Relaxed structures: Pm-3n Mo3Si(100) on R-3m MgCN2(01-12)

2 cells of Mo3Si(100) on 3 of MgCN2(01-12), with [010] along [01-1-1]; the film is strained by +3.7% and −0.4% in the plane and −0.5% along its normal. The learned potential PET-MAD placed the film on the substrate, for up to three pairs of terminations. DFT then relaxed up to 6 Å on each side of the interface, with the rest of the substrate held and the rest of the film rigid, and the same atoms of each slab alone.

The interface (21 C, 21 Mg, 30 Mo, 42 N and 10 Si atoms), relaxed in r2SCAN+rVV10:
124
Lattice="0 5.0642 0 -9.7286 0 0 0 0 43.2" pbc="T T F"
N -8.109 2.479 6.926
N -4.866 2.479 6.926
N -1.623 2.479 6.926
C -8.107 1.314 7.252
C -4.864 1.314 7.252
C -1.621 1.314 7.252
Mg -6.487 3.781 7.365
Mg -3.244 3.781 7.365
Mg -0.001 3.781 7.365
N -8.108 0.133 7.62
N -4.865 0.133 7.62
N -1.622 0.133 7.62
N -6.487 3.556 9.498
N -3.244 3.556 9.498
N -0.001 3.556 9.498
C -6.487 2.411 9.911
C -3.244 2.411 9.911
C -0.001 2.411 9.911
Mg -8.108 4.945 9.861
Mg -4.866 4.945 9.861
Mg -1.623 4.945 9.861
N -6.486 1.263 10.324
N -3.244 1.263 10.324
N -0.001 1.263 10.324
N -8.107 4.582 12.043
N -4.864 4.582 12.043
N -1.621 4.582 12.043
Mg -6.486 0.911 12.496
Mg -3.243 0.911 12.496
Mg 0 0.911 12.496
C -8.107 3.443 12.496
C -4.864 3.443 12.496
C -1.621 3.443 12.496
N -8.107 2.304 12.949
N -4.864 2.304 12.949
N -1.621 2.304 12.949
N -6.486 0.556 14.652
N -3.243 0.556 14.652
N 0 0.556 14.652
Mg -8.107 1.949 15.105
Mg -4.864 1.949 15.105
Mg -1.621 1.949 15.105
C -6.486 4.481 15.105
C -3.243 4.481 15.105
C 0 4.481 15.105
N -6.486 3.343 15.558
N -3.243 3.343 15.558
N 0 3.343 15.558
N -8.107 1.594 17.262
N -4.864 1.594 17.262
N -1.621 1.594 17.262
C -8.107 0.456 17.715
C -4.864 0.456 17.715
C -1.621 0.456 17.715
Mg -6.486 2.988 17.715
Mg -3.243 2.988 17.715
Mg 0 2.988 17.715
N -8.107 4.381 18.168
N -4.864 4.381 18.168
N -1.621 4.381 18.168
N -6.481 2.62 19.881
N -3.247 2.62 19.881
N 0 2.625 19.862
C 0 1.483 20.305
Mg -8.108 4.027 20.319
Mg -1.62 4.027 20.319
C -6.468 1.49 20.351
C -3.26 1.49 20.351
Mg -4.864 4.012 20.351
N 0 0.344 20.745
N -6.456 0.36 20.821
N -3.272 0.36 20.821
N -8.111 3.664 22.449
N -1.616 3.664 22.449
N -4.864 3.623 22.549
C -8.154 2.519 22.875
C -1.574 2.519 22.875
Mg -6.506 5.032 22.985
Mg -3.221 5.032 22.985
Mg 0.001 5.015 22.952
C -4.864 2.53 23.091
N -8.17 1.37 23.299
N -1.557 1.37 23.299
N -4.864 1.392 23.594
Mo -8.489 1.385 25.584
Mo -1.237 1.384 25.584
Si -7.283 3.925 25.645
Si -2.443 3.925 25.645
Mo -6.082 1.401 25.699
Mo -3.644 1.401 25.699
Mo -9.727 3.893 26.434
Mo -4.863 3.917 26.492
Mo -7.299 0.124 27.932
Mo -2.428 0.124 27.932
Si -9.727 1.382 27.921
Si -4.863 1.373 27.947
Mo -7.294 2.634 27.93
Mo -2.432 2.634 27.93
Mo -9.727 3.91 29.001
Mo -4.863 3.911 29.014
Mo -8.515 1.38 30.307
Mo -6.077 1.382 30.308
Mo -3.651 1.38 30.307
Mo -1.213 1.382 30.308
Si -7.294 3.913 30.308
Si -2.43 3.913 30.308
Mo -9.726 3.913 31.492
Mo -4.862 3.913 31.492
Mo -7.293 0.107 32.725
Mo -2.429 0.107 32.725
Si -9.725 1.383 32.723
Si -4.86 1.383 32.723
Mo -7.293 2.656 32.727
Mo -2.429 2.656 32.727
Mo -9.723 3.912 33.962
Mo -4.859 3.912 33.962
Mo -8.508 1.388 35.077
Mo -6.076 1.383 35.077
Mo -3.643 1.388 35.077
Mo -1.212 1.383 35.077
Si -7.291 3.92 35.243
Si -2.427 3.92 35.243
Mo -9.719 3.907 36.251
Mo -4.854 3.907 36.251

The strained slab of Pm-3n Mo3Si(100) alone (30 Mo and 10 Si atoms), relaxed in r2SCAN+rVV10:
40
Lattice="0 5.0642 0 -9.7286 0 0 0 0 24" pbc="T T F"
Si -7.294 3.858 6.633
Si -2.429 3.858 6.633
Mo -8.479 1.325 6.772
Mo -6.109 1.327 6.771
Mo -3.615 1.325 6.772
Mo -1.244 1.327 6.771
Mo -9.726 3.858 7.544
Mo -4.862 3.858 7.544
Mo -7.294 0.052 9.015
Mo -2.43 0.052 9.015
Si -9.726 1.326 9.013
Si -4.862 1.326 9.013
Mo -7.294 2.6 9.015
Mo -2.43 2.6 9.015
Mo -9.726 3.858 10.11
Mo -4.861 3.858 10.11
Mo -8.514 1.325 11.385
Mo -6.075 1.327 11.386
Mo -3.649 1.325 11.385
Mo -1.211 1.327 11.386
Si -7.293 3.858 11.387
Si -2.428 3.858 11.387
Mo -9.725 3.858 12.57
Mo -4.861 3.858 12.57
Mo -7.292 0.052 13.803
Mo -2.428 0.052 13.803
Si -9.723 1.328 13.802
Si -4.859 1.328 13.802
Mo -7.292 2.601 13.806
Mo -2.428 2.601 13.806
Mo -9.722 3.857 15.04
Mo -4.858 3.857 15.04
Mo -8.506 1.333 16.155
Mo -6.075 1.328 16.155
Mo -3.642 1.333 16.155
Mo -1.21 1.328 16.155
Si -7.29 3.865 16.321
Si -2.426 3.865 16.321
Mo -9.717 3.852 17.329
Mo -4.853 3.852 17.329

The interface (21 C, 21 Mg, 30 Mo, 42 N and 10 Si atoms), relaxed in r2SCAN+rVV10:
124
Lattice="0 5.0642 0 -9.7286 0 0 0 0 43.2" pbc="T T F"
N -8.109 2.479 7.041
N -4.866 2.479 7.041
N -1.623 2.479 7.041
C -8.107 1.314 7.367
C -4.864 1.314 7.367
C -1.621 1.314 7.367
Mg -6.487 3.781 7.48
Mg -3.244 3.781 7.48
Mg -0.001 3.781 7.48
N -8.108 0.133 7.734
N -4.865 0.133 7.734
N -1.622 0.133 7.734
N -6.487 3.556 9.613
N -3.244 3.556 9.613
N -0.001 3.556 9.613
C -6.487 2.411 10.026
C -3.244 2.411 10.026
C -0.001 2.411 10.026
Mg -8.108 4.945 9.975
Mg -4.866 4.945 9.975
Mg -1.623 4.945 9.975
N -6.486 1.263 10.438
N -3.244 1.263 10.438
N -0.001 1.263 10.438
N -8.107 4.582 12.157
N -4.864 4.582 12.157
N -1.621 4.582 12.157
Mg -6.486 0.911 12.611
Mg -3.243 0.911 12.611
Mg 0 0.911 12.611
C -8.107 3.443 12.611
C -4.864 3.443 12.611
C -1.621 3.443 12.611
N -8.107 2.304 13.064
N -4.864 2.304 13.064
N -1.621 2.304 13.064
N -6.486 0.556 14.767
N -3.243 0.556 14.767
N 0 0.556 14.767
Mg -8.107 1.949 15.22
Mg -4.864 1.949 15.22
Mg -1.621 1.949 15.22
C -6.486 4.481 15.22
C -3.243 4.481 15.22
C 0 4.481 15.22
N -6.486 3.343 15.673
N -3.243 3.343 15.673
N 0 3.343 15.673
N -8.107 1.594 17.376
N -4.864 1.594 17.376
N -1.621 1.594 17.376
C -8.107 0.456 17.829
C -4.864 0.456 17.829
C -1.621 0.456 17.829
Mg -6.486 2.988 17.829
Mg -3.243 2.988 17.829
Mg 0 2.988 17.829
N -8.107 4.381 18.282
N -4.864 4.381 18.282
N -1.621 4.381 18.282
N -6.486 2.618 19.994
N -3.224 2.652 20.003
N -0.019 2.652 20.003
C -6.485 1.469 20.409
Mg -8.128 4.021 20.43
Mg -4.843 4.021 20.43
C -9.723 1.516 20.463
C -3.248 1.516 20.463
Mg -1.622 4.08 20.462
N -6.486 0.319 20.822
N -9.7 0.385 20.923
N -3.272 0.385 20.923
N -8.134 3.672 22.607
N -4.837 3.671 22.607
N -1.622 3.804 22.643
Mg -6.486 4.989 22.908
C -8.021 2.53 23.045
C -4.95 2.53 23.045
C -1.621 2.647 23.027
Mg -9.655 0.044 23.157
Mg -3.317 0.044 23.159
N -1.621 1.457 23.361
N -7.93 1.386 23.471
N -5.042 1.386 23.471
Mo -6.486 1.556 25.386
Mo -1.62 1.493 25.507
Si -1.621 4.047 26.41
Si -6.486 4.117 26.351
Mo -8.964 0.305 26.607
Mo -4.008 0.305 26.608
Mo -8.939 2.849 26.619
Mo -4.032 2.849 26.619
Mo -6.486 1.557 27.74
Mo -1.621 1.553 27.829
Mo -7.692 4.097 28.923
Mo -5.279 4.097 28.923
Si -8.904 1.562 28.964
Si -4.067 1.562 28.964
Mo -2.833 4.093 28.951
Mo -0.41 4.093 28.951
Mo -6.486 1.565 30.186
Mo -1.621 1.573 30.199
Mo -8.918 0.304 31.372
Mo -4.054 0.304 31.372
Mo -8.917 2.836 31.372
Mo -4.053 2.836 31.372
Si -6.486 4.101 31.371
Si -1.622 4.101 31.371
Mo -6.485 1.569 32.62
Mo -1.621 1.569 32.62
Si -8.917 1.569 33.722
Si -4.053 1.569 33.722
Mo -7.697 4.1 33.733
Mo -5.276 4.101 33.731
Mo -2.833 4.1 33.733
Mo -0.412 4.101 33.731
Mo -6.481 1.566 35.172
Mo -1.617 1.566 35.172
Mo -8.911 0.264 35.94
Mo -4.047 0.264 35.94
Mo -8.915 2.867 35.938
Mo -4.051 2.867 35.938
Si -6.482 4.097 36.087
Si -1.618 4.097 36.087

The strained slab of Pm-3n Mo3Si(100) alone (30 Mo and 10 Si atoms), relaxed in r2SCAN+rVV10:
40
Lattice="0 5.0642 0 -9.7286 0 0 0 0 24" pbc="T T F"
Mo -6.492 1.677 6.706
Mo -1.628 1.677 6.706
Si -6.49 4.212 7.639
Si -1.625 4.212 7.639
Mo -8.922 0.42 7.831
Mo -4.058 0.421 7.831
Mo -8.922 2.942 7.832
Mo -4.058 2.942 7.832
Mo -6.49 1.683 8.986
Mo -1.626 1.683 8.986
Si -8.922 1.683 10.185
Si -4.058 1.683 10.185
Mo -7.702 4.215 10.162
Mo -5.278 4.215 10.162
Mo -2.838 4.215 10.162
Mo -0.414 4.215 10.162
Mo -6.49 1.682 11.434
Mo -1.625 1.682 11.434
Mo -8.923 0.416 12.598
Mo -4.059 0.416 12.598
Mo -8.922 2.949 12.598
Mo -4.058 2.949 12.598
Si -6.49 4.214 12.598
Si -1.626 4.214 12.598
Mo -6.489 1.682 13.846
Mo -1.625 1.682 13.846
Si -8.922 1.682 14.949
Si -4.057 1.682 14.949
Mo -7.701 4.213 14.959
Mo -5.281 4.214 14.958
Mo -2.837 4.213 14.959
Mo -0.416 4.214 14.958
Mo -6.486 1.679 16.399
Mo -1.622 1.679 16.399
Mo -8.916 0.377 17.167
Mo -4.052 0.377 17.167
Mo -8.92 2.98 17.165
Mo -4.056 2.98 17.165
Si -6.487 4.21 17.314
Si -1.623 4.21 17.314
